Relaxed surfaces of La5Pt2O12 (C2/m)

Miller indices refer to the conventional cell with roughly a = 13.0 Å, b = 6.2 Å, c = 7.7 Å, beta = 107.1°. A slab's termination, or an adsorbate's site, needn't be the most stable one. Unless it was free, the lattice is the bulk crystal's, which may come from another functional.

A (11-2) slab (20 La, 48 O and 8 Pt atoms, net moment 2.4 μB), relaxed in r2SCAN:
76
Lattice="7.1952 0 0 -0.1149 12.538 0 0 0 27.5892" pbc="T T F"
O 0.597 11.291 7.908
O 7.108 8.55 8.138
O 3.314 10.544 8.13
O 2.572 7.96 8.227
Pt 1.578 9.612 8.22
O 3.604 2.398 8.306
O 6.933 4.352 8.334
La 4.176 0.188 8.89
La 1.327 2.711 8.905
La 0.702 6.416 8.983
La 4.827 8.819 8.965
La 4.696 4.368 9.051
O 6.534 1.088 9.399
O 2.332 4.68 9.725
O 5.552 6.595 9.689
Pt 0.227 11.891 9.717
O 2.043 0.408 9.796
O 5.658 10.942 9.757
O 1.21 10.193 10.041
O 5.23 3.355 11.1
O 4.511 0.578 11.283
Pt 6.222 1.646 11.345
O 0.804 2.605 11.289
O 0.932 6.939 11.314
O 4.224 8.864 11.295
O -0.089 12.465 11.644
La 1.638 4.697 12.112
La 5.824 7.14 12.075
La 1.939 8.999 12.207
La 5.212 10.908 12.213
La 2.315 0.814 12.256
O 3.912 5.602 12.68
O 6.831 9.184 12.94
O 3.167 2.909 13.037
Pt 4.927 3.869 12.989
O 6.623 4.94 13.012
O 2.914 11.086 12.973
O 5.927 2.157 13.264
O 2.594 7.875 14.326
O 1.69 0.848 14.65
O 1.898 5.092 14.577
Pt 3.594 6.163 14.6
O 5.354 7.124 14.552
O 5.492 11.484 14.616
O 4.609 4.431 14.909
La 6.206 9.218 15.333
La 6.582 1.033 15.382
La 3.194 11.662 15.376
La 2.697 2.893 15.514
La 6.883 5.335 15.477
O 1.299 10.105 15.945
Pt 2.298 8.386 16.244
O 4.297 1.168 16.294
O 0.393 3.093 16.276
O 0.522 7.428 16.3
O 4.009 9.454 16.306
O 3.291 6.677 16.489
O 0.001 12.377 17.548
O 6.478 9.624 17.794
O 2.748 11.628 17.832
O 2.968 3.437 17.9
O 6.189 5.353 17.864
Pt 0.984 10.679 17.872
O 1.986 8.944 18.191
La 3.824 5.665 18.538
La 3.694 1.213 18.624
La 0.623 3.616 18.606
La -0.001 7.321 18.684
La 4.344 9.845 18.699
O 1.587 5.681 19.255
O 4.916 7.634 19.284
Pt 6.943 0.42 19.369
O 5.949 2.072 19.362
O 1.413 1.482 19.451
O 5.091 12.026 19.459
O 0.614 11.28 19.681

A (310) slab (15 La, 36 O and 6 Pt atoms, net moment 6.9 μB), relaxed in r2SCAN:
57
Lattice="7.675 0 0 1.9107 11.1349 0 0 0 25.9384" pbc="T T F"
O 3.675 4.188 8.518
O 1.914 0.889 8.708
O 5.77 0.951 8.782
O 5.803 8.656 8.813
O 1.836 8.314 8.957
Pt 5.234 4.952 9.187
O 4.288 6.622 9.282
La 3.718 9.793 9.254
La 7.765 9.883 9.321
O 6.868 6.055 9.526
La 3.8 1.915 9.649
La 1.786 6.098 9.613
La 7.759 1.915 9.725
O 5.895 3.434 10.061
O 1.723 3.73 10.24
Pt 5.708 7.456 10.393
O 5.714 10.848 10.52
O 1.964 10.827 10.608
O 4.391 8.648 11.354
O 7.065 8.585 11.37
O 1.923 6.232 11.926
O 5.663 6.267 12.042
O 3.872 2.463 12.078
O 7.645 2.326 12.187
Pt 5.734 9.867 12.215
La 1.849 3.862 12.57
La 5.853 3.896 12.621
La 0 0 12.969
O 2.526 0.015 12.973
O 7.06 11.12 12.966
La 3.732 7.239 13.317
La 7.737 7.273 13.368
Pt 3.851 1.268 13.724
O 1.94 8.809 13.751
O 3.923 4.868 13.897
O 5.714 8.672 13.86
O 7.662 4.903 14.012
O 2.52 2.55 14.569
O 5.195 2.487 14.584
O 7.622 0.308 15.33
O 3.872 0.287 15.419
Pt 3.877 3.679 15.546
O 7.863 7.405 15.699
O 3.691 7.701 15.877
La 1.827 9.22 16.213
La 7.799 5.037 16.325
La 5.785 9.22 16.29
O 2.718 5.08 16.412
La 1.821 1.252 16.617
La 5.867 1.342 16.685
O 5.298 4.513 16.657
Pt 4.352 6.182 16.752
O 7.749 2.821 16.981
O 3.783 2.479 17.125
O 3.816 10.183 17.157
O 7.671 10.246 17.23
O 5.91 6.947 17.42

A (001) slab (10 La, 24 O and 4 Pt atoms, net moment 1.5 μB), relaxed in r2SCAN with the first 16 atoms held:
38
Lattice="6.159 0 0 -3.0795 6.5029 0 0 0 28.9271" pbc="T T F"
La 3.079 2.859 11.68
O -1.557 4.685 12.166
O 1.557 4.685 12.166
La 0 0 12.726
O 1.523 1.818 13.285
O 4.636 1.818 13.285
La 0 3.644 13.771
La 3.079 1.784 15.2
O 0 5.766 15.156
O 3.079 5.754 15.168
O -1.477 3.468 15.803
O 1.477 3.468 15.803
Pt -1.56 5.375 16.394
Pt 1.56 5.375 16.394
O 1.602 0.78 16.984
O 4.557 0.78 16.984
O 3.079 1.549 7.81
O 0 1.532 7.864
La 3.079 4.142 8.051
O -1.555 5.716 8.584
O 1.555 5.716 8.584
Pt 1.519 1.143 9.019
Pt 4.64 1.143 9.019
O 1.636 3.074 9.603
O 4.523 3.074 9.603
La 0 4.762 10.24
O 0 0.817 10.285
O 3.079 0.771 10.26
La 0 2.442 17.51
O 3.079 4.969 17.617
O 0 4.964 17.653
La 3.079 0.528 19.066
O 1.528 2.391 19.628
O 4.631 2.391 19.628
La 3.079 4.312 19.802
O -1.694 6.083 20.495
O 1.694 6.083 20.495
La 0 1.264 20.975

A (510) slab (25 La, 60 O and 10 Pt atoms, net moment 8.9 μB), relaxed in r2SCAN with the first 37 atoms held:
95
Lattice="7.675 0 0 1.9107 16.6048 0 0 0 28.2833" pbc="T T F"
O 3.834 2.233 12.324
O 7.674 2.124 12.381
La 3.752 7.127 12.372
La 7.747 7.13 12.366
O 4.451 13.746 12.431
O 7.046 13.753 12.413
La 1.839 3.764 12.479
La 5.834 3.766 12.472
O 5.752 8.66 12.521
O 1.912 8.77 12.463
Pt 5.748 15.196 13.006
O 3.834 4.973 13.429
O 7.674 5.011 13.547
La 0 0 13.575
O 2.554 -0.001 13.576
O 5.121 0.001 13.574
O 1.912 11.593 13.603
O 5.752 11.632 13.721
Pt 3.837 1.409 14.144
O 3.834 7.944 14.629
O 2.54 2.852 14.737
O 5.135 2.859 14.719
O 7.674 7.835 14.687
La 3.752 12.839 14.678
La 7.747 12.841 14.671
La 1.839 9.475 14.784
La 5.834 9.477 14.778
O 5.752 14.372 14.826
O 1.912 14.481 14.769
Pt 3.837 4.302 15.312
O 3.834 10.684 15.735
O 7.676 0.7 15.909
O 2.554 5.711 15.882
O 5.121 5.712 15.879
La 7.675 5.711 15.881
O 7.674 10.723 15.852
O 3.841 0.739 16.026
O 4.734 6.039 8.006
O 3.673 3.438 8.385
Pt 5.285 4.276 8.831
O 7.048 5.209 8.964
La 1.882 4.976 9.092
O 1.884 0.11 9.26
O 5.726 0.092 9.269
Pt 5.764 6.659 9.538
La 3.796 1.279 9.947
O 5.732 13.164 10.016
La 7.652 1.237 10.051
O 5.786 2.892 10.098
O 4.433 8.077 10.119
O 6.99 8.104 10.1
O 1.681 3.132 10.165
O 1.903 13.025 10.243
La 3.739 14.6 10.216
La 7.719 14.602 10.204
Pt 5.717 9.488 10.765
O 5.723 15.828 11.138
O 1.969 5.848 11.178
O 4.435 10.926 11.243
O 7.04 10.916 11.24
O 1.899 15.816 11.302
O 5.827 6.02 11.44
La 1.904 11.052 11.366
Pt 5.746 12.328 11.815
Pt 3.827 7.081 16.426
O 7.682 3.632 17.042
O 2.481 8.508 16.978
O 5.166 8.457 16.997
O 7.842 13.422 16.96
La 1.853 1.95 17.089
La 5.84 1.99 17.074
O 3.836 3.527 17.105
O 3.721 13.748 17.053
La 1.851 15.322 17.133
La 5.816 15.305 17.186
Pt 3.849 9.825 17.653
O 3.852 16.373 17.882
O 7.674 16.408 17.919
O 7.663 6.456 18.131
La 7.783 11.317 18.123
O 2.692 11.373 18.221
O 3.84 6.445 18.265
Pt 4.353 12.489 18.285
O 5.289 10.841 18.586
O 5.934 13.34 18.771
O 1.944 2.961 19.182
O 5.735 2.966 19.164
O 7.761 9.253 19.228
La 1.795 7.613 19.275
La 5.88 7.668 19.276
La 7.656 4.339 19.415
O 3.778 8.954 19.401
La 3.863 4.341 19.456
O 1.897 5.632 20.266
O 5.782 5.693 20.251

A (11-1) slab (15 La, 36 O and 6 Pt atoms, net moment 2.7 μB), relaxed in r2SCAN:
57
Lattice="7.1952 0 0 2.5211 8.6597 0 0 0 28.4514" pbc="T T F"
O 6.452 1.878 7.902
O 3.746 2.742 7.958
La 2.239 4.713 8.007
O 8.779 6.841 8.171
Pt 5.526 3.387 8.357
O 7.223 4.412 8.683
O 4.562 5.235 8.659
La 6.445 6.941 8.832
O 4.815 8.575 8.94
La 2.555 8.611 9.471
La 3.247 1.633 10.22
O 2.485 4.127 10.243
O 5.18 3.395 10.303
O 7.421 8.477 10.316
Pt 4.202 5.101 10.689
O 0.982 1.638 11.019
O 5.995 5.967 10.99
O 3.21 6.772 11.091
La 7.501 3.971 11.248
La 6.798 7.643 12.551
O 3.562 1.348 12.663
O 3.901 4.853 12.654
O 8.334 5.629 12.724
Pt 2.895 6.539 13.035
La 1.268 1.229 13.445
O 6.854 3.116 13.421
O 9.064 8.253 13.424
O 4.591 7.511 13.47
La 4.559 2.958 14.226
O 2.264 2.799 15.03
La 7.85 4.686 15.006
O 2.575 6.322 15.027
O 7.048 7.064 14.981
Pt 8.744 8.036 15.417
O 0.785 0.287 15.727
O 5.217 1.062 15.797
O 5.557 4.568 15.788
La 4.842 6.932 15.9
La 1.618 1.944 17.203
O 8.137 4.277 17.432
O 8.429 7.803 17.36
O 5.645 8.608 17.461
Pt 4.916 0.814 17.763
O 3.938 2.52 18.148
O 4.219 6.098 18.136
O 6.633 1.788 18.208
La 5.872 4.282 18.231
La 1.889 5.964 18.98
O 6.824 6 19.511
La 5.195 7.634 19.62
O 4.556 0.68 19.792
O 1.896 1.503 19.769
Pt 3.592 2.529 20.094
O 2.861 7.734 20.281
La 6.879 1.203 20.444
O 5.372 3.174 20.493
O 2.666 4.037 20.55

A (31-1) slab (15 La, 36 O and 6 Pt atoms, net moment 2.9 μB), relaxed in r2SCAN:
57
Lattice="9.0193 0 0 2.8022 9.4332 0 0 0 26.9753" pbc="T T F"
O 9.402 3.388 8.015
O 5.755 5.575 8.915
O 1.835 1.334 9.117
La 6.635 7.578 9.214
Pt 1.728 3.202 9.327
La 7.4 3.947 9.266
O 2.08 5.221 9.438
O 8.381 6.156 9.531
O 7.165 1.562 9.749
La 8.97 0.137 10.194
O 4.628 7.852 10.445
O 3.285 3.078 10.619
O 9.48 3.848 10.715
La 4.224 5.411 10.756
Pt 9.817 5.832 10.868
La 5.186 1.68 11.03
O 10.182 7.803 11.081
O 7.408 8.671 11.128
O 6.1 3.87 11.332
O 0.759 0.732 12.221
O 2.222 5.379 12.231
O 8.495 6.27 12.315
Pt 8.839 8.207 12.539
La 5.399 8.572 12.65
La 1.851 2.965 12.714
O 6.355 0.772 12.935
O 3.642 1.413 12.997
O 5.043 6.182 12.98
La 6.916 4.646 13.488
O 8.789 3.11 13.995
O 10.191 7.879 13.979
O 7.478 8.519 14.04
La 8.434 0.72 14.325
La 2.963 6.327 14.261
Pt 4.994 1.084 14.436
O 5.338 3.022 14.66
O 2.591 3.912 14.744
O 4.055 8.56 14.754
O 7.732 5.422 15.644
O 6.425 0.621 15.847
O 3.651 1.489 15.895
La 8.647 7.612 15.945
Pt 4.015 3.46 16.107
La 9.609 3.881 16.219
O 4.352 5.444 16.26
O 10.548 6.214 16.356
O 9.204 1.44 16.531
La 4.862 9.155 16.781
O 6.668 7.73 17.226
O 5.452 3.136 17.444
O 2.734 4.071 17.537
Pt 3.085 6.09 17.649
La 6.433 5.345 17.709
La 7.198 1.714 17.762
O 2.978 7.958 17.859
O 8.077 3.716 18.06
O 4.431 5.904 18.96

A (311) slab (20 La, 48 O and 8 Pt atoms, net moment 7.7 μB), relaxed in r2SCAN:
76
Lattice="9.8407 0 0 -4.2919 10.4507 0 0 0 28.7943" pbc="T T F"
O 6.465 6.536 8.249
La 6.183 8.837 9.163
O 3.83 8.815 9.321
Pt 6.018 5.389 9.594
O -1.444 8.713 9.573
O 2.314 2.582 9.714
O 4.066 6.051 9.726
O 7.83 4.616 9.755
La 0.08 2.567 9.969
La 3.369 0.534 10.331
La -0.555 6.62 10.31
O 0.846 0.319 10.478
O 5.741 0.384 10.677
Pt 3.671 7.714 10.85
O 1.617 7.825 10.945
O 0.613 4.581 10.976
O 5.508 4.342 11.116
O 5.614 7.934 11.164
La 3.009 4.241 11.261
La 6.495 2.355 11.913
O 8.917 2.152 12.013
O 3.454 9.293 12.04
O 3.971 2.154 12.075
Pt 1.518 9.476 12.165
O -1.344 6.421 12.409
O 3.648 6.442 12.386
O -0.509 9.795 12.453
La 6.061 6.161 12.846
La 5.596 10.318 12.832
La -0.457 4.288 13.202
O 5.877 0.615 13.44
O 2.031 4.151 13.505
Pt 3.895 0.967 13.7
O 6.976 3.98 13.716
O 1.516 8.318 13.822
O 1.938 1.296 13.893
O -3.312 8.363 13.863
La -0.902 8.019 14.254
La 2.596 6.293 14.54
O 4.048 2.566 14.901
O 5.006 5.949 14.932
O 0.178 5.994 14.973
Pt 2.091 2.895 15.094
O 4.558 10.332 15.078
O -0.337 10.162 15.289
O 0.109 3.246 15.354
La 2.151 10.024 15.592
La 5.474 8.151 15.948
La 5.939 3.994 15.962
O 2.203 4.518 16.341
O -1.954 7.87 16.408
O 3.038 7.891 16.386
Pt 0.176 4.837 16.63
O 2.015 1.707 16.719
O 6.909 1.709 16.781
O -1.76 5.019 16.755
La -0.509 1.506 16.881
La -1.315 10.071 17.533
O 5.921 6.378 17.63
O -3.813 9.97 17.678
O 0.077 6.488 17.849
O 1.082 9.731 17.819
Pt -1.977 6.598 17.944
O 0.245 3.477 18.118
O 5.14 3.542 18.316
La 2.617 3.327 18.464
La 2.249 7.692 18.485
La 5.906 1.294 18.825
O 3.704 9.696 19.039
O 3.672 1.279 19.081
O -2.371 8.261 19.069
O 3.138 5.599 19.221
Pt 5.516 8.924 19.2
O -2.136 5.497 19.473
La 5.351 5.476 19.632
O 5.069 7.776 20.546

A (221) slab (25 La, 60 O and 10 Pt atoms, net moment 4.4 μB), relaxed in r2SCAN:
95
Lattice="7.1952 0 0 -1.4403 16.4767 0 0 0 28.8605" pbc="T T F"
O 1.294 13.591 7.807
O 5.753 13.194 8.432
O 6.323 5.237 8.589
O 1.198 7.221 8.693
La 3.512 12.541 8.843
La 5.858 2.772 9.093
O 3.765 2.081 9.344
O 2.71 10.506 9.301
Pt 0.243 13.473 9.291
Pt 0.836 5.591 9.488
La 0.595 9.445 9.645
O 5.606 8.663 9.941
O 6.134 0.682 9.974
La 4.85 6.477 10.129
O 2.063 13.865 10.243
La 2.488 16.324 10.15
O 0.623 3.666 10.292
O -0.03 11.83 10.349
O 2.622 5.607 10.408
O 5.098 4.049 10.946
O 4.37 12.208 10.959
O -0.685 14.146 10.999
O -0.11 5.937 11.189
La 2.882 3.155 11.28
La 3.934 9.768 11.274
O 2.331 0.74 11.628
O 1.593 8.997 11.625
Pt -1.061 12.406 11.927
La -1.428 16.429 11.947
Pt 6.813 4.122 12.013
O 4.173 7.414 12.236
O 3.436 15.701 12.195
La 1.898 6.748 12.599
La 2.811 13.351 12.573
O 6.553 2.318 12.803
O 5.809 10.577 12.763
O 1.396 4.331 12.92
O 0.63 12.512 12.992
O 3.097 10.965 13.335
O 3.764 2.665 13.482
O 5.082 12.953 13.588
O 5.829 4.652 13.669
La 3.301 0.222 13.838
La 0.888 10.128 13.765
O 0.262 7.736 14.131
O -0.444 15.997 14.139
Pt 5.533 2.835 14.44
La 5.157 6.972 14.43
Pt 4.781 11.109 14.421
O 2.857 6.208 14.729
O 2.123 14.424 14.722
La -0.182 13.722 15.022
La 2.231 3.816 15.096
O 4.485 9.292 15.191
O 5.232 0.991 15.272
O -0.645 11.279 15.379
O 0.022 2.979 15.526
O 2.489 1.432 15.869
O 1.723 9.613 15.94
O 4.505 3.367 16.098
O 3.761 11.626 16.058
La 0.308 0.593 16.287
La 1.221 7.196 16.261
O 6.142 6.53 16.624
O 5.438 14.72 16.665
Pt 3.502 9.822 16.848
Pt 4.18 1.538 16.933
La 3.107 13.992 16.914
O 1.526 4.947 17.236
O 0.788 13.204 17.232
La 6.38 4.176 17.587
La 0.237 10.789 17.581
O 3.229 8.007 17.671
O 5.944 1.736 17.902
O 5.216 9.895 17.914
O 2.364 16.275 17.861
O 3.149 2.114 18.511
O 0.497 8.337 18.452
O 1.056 0.079 18.618
O 2.496 10.278 18.568
La 5.465 7.467 18.731
La -0.809 14.097 18.71
O 4.709 5.281 18.92
O 4.18 13.262 18.887
La 2.524 4.499 19.215
Pt 2.283 8.353 19.373
O -0.646 11.863 19.517
Pt 2.876 0.471 19.569
O 0.409 3.438 19.56
La 4.456 11.172 19.768
La 6.802 1.403 20.017
O 1.921 6.723 20.167
O 3.991 8.707 20.272
O 4.561 0.75 20.429
O 1.825 0.353 21.054

A (100) slab (10 La, 24 O and 4 Pt atoms, net moment 1.9 μB), relaxed in r2SCAN:
38
Lattice="6.159 0 0 0 7.675 0 0 0 26.7211" pbc="T T F"
La 0 3.966 8.08
La 0 7.553 8.084
O 1.376 1.921 8.241
O 4.783 1.921 8.241
O 1.404 5.759 8.439
O 4.755 5.759 8.439
O 3.079 0.626 10.215
Pt 1.568 1.924 10.232
Pt 4.591 1.924 10.232
O 3.079 3.22 10.209
La 3.079 5.756 10.194
O 0 0.604 10.292
O 0 3.247 10.295
O 1.557 5.763 12.141
O 4.602 5.763 12.141
O 1.492 1.925 12.231
O 4.667 1.925 12.231
La 0 3.933 12.706
La 0 7.599 12.713
La 3.079 1.832 14.015
La 3.079 5.841 14.008
O 1.588 3.839 14.49
O 4.571 3.839 14.49
O 1.522 0.001 14.581
O 4.637 0.001 14.581
O 3.079 2.517 16.426
O 3.079 5.16 16.429
La 0 0.008 16.527
O 0 2.545 16.512
Pt 1.511 3.841 16.489
Pt 4.648 3.841 16.489
O 0 5.138 16.506
O 1.675 0.006 18.282
O 4.484 0.006 18.282
O 1.704 3.844 18.48
O 4.455 3.844 18.48
La 3.079 1.798 18.641
La 3.079 5.886 18.637

A (110) slab (20 La, 48 O and 8 Pt atoms, net moment 3.7 μB), relaxed in r2SCAN:
76
Lattice="7.1952 0 0 3.119 14.7988 0 0 0 26.6791" pbc="T T F"
O 8.341 5.804 7.831
O 7.11 10.401 7.836
La 7.433 8.011 8.09
O 9.725 14.621 8.276
O 6.278 3.897 8.373
O 4.372 10.995 8.37
O 5.372 7.471 8.488
Pt 7.973 4.495 9.129
Pt 6.147 11.361 9.118
La 2.862 12.818 9.381
La 5.947 1.54 9.471
La 4.743 5.394 9.51
La 3.833 8.945 9.565
O 8.731 8.371 9.921
O 2.557 4.808 10.007
O 7.828 12.004 10.004
O 3.841 1.083 10.246
O 7.771 2.95 10.506
O 5.14 12.588 10.471
O 7.065 5.419 10.619
O 5.801 10.123 10.615
O 5.063 3.592 11.043
O 3.096 10.699 11.043
O 4.127 7.163 11.145
O 9.412 14.446 11.116
La 7.019 13.954 11.527
La 2.89 2.717 11.608
La 8.12 10.134 11.731
La 1.872 6.564 11.779
Pt 6.795 3.944 11.983
Pt 4.79 11.242 11.967
O 6.57 11.75 12.749
O 2.278 0.61 12.76
O 1.396 4.405 12.794
O 7.483 8.044 12.845
O 6.52 2.451 13.254
O 3.798 12.338 13.29
La 10.301 14.772 13.262
O 5.832 4.948 13.425
La 5.17 7.426 13.417
O 4.478 9.861 13.389
O 7.988 14.155 13.834
O 3.761 2.994 13.885
O 2.879 6.789 13.92
O 8.901 10.448 13.93
Pt 5.557 3.455 14.696
Pt 3.486 10.957 14.712
La 3.285 0.835 14.9
La 7.351 12.064 14.948
La 2.267 4.683 15.071
La 8.452 8.244 15.152
O 1.03 0.237 15.534
O 7.29 3.807 15.636
O 6.06 7.752 15.563
O 5.18 11.499 15.636
O 5.287 1.981 16.06
O 9.67 12.075 16.064
O 4.581 4.449 16.173
O 3.136 9.611 16.208
O 8.511 6.316 16.433
O 2.6 2.592 16.672
O 7.644 10.194 16.675
O 6.741 13.827 16.758
La 4.443 13.254 17.114
La 7.61 2.005 17.169
La 6.405 5.86 17.208
La 5.414 9.381 17.298
Pt 4.38 2.905 17.55
Pt 9.324 10.837 17.561
O 10.099 14.728 18.191
O 6.075 3.503 18.306
O 3.904 11.203 18.309
O 5.747 7.577 18.403
La 8.038 14.187 18.59
O 4.011 1.595 18.848
O 8.362 11.797 18.843
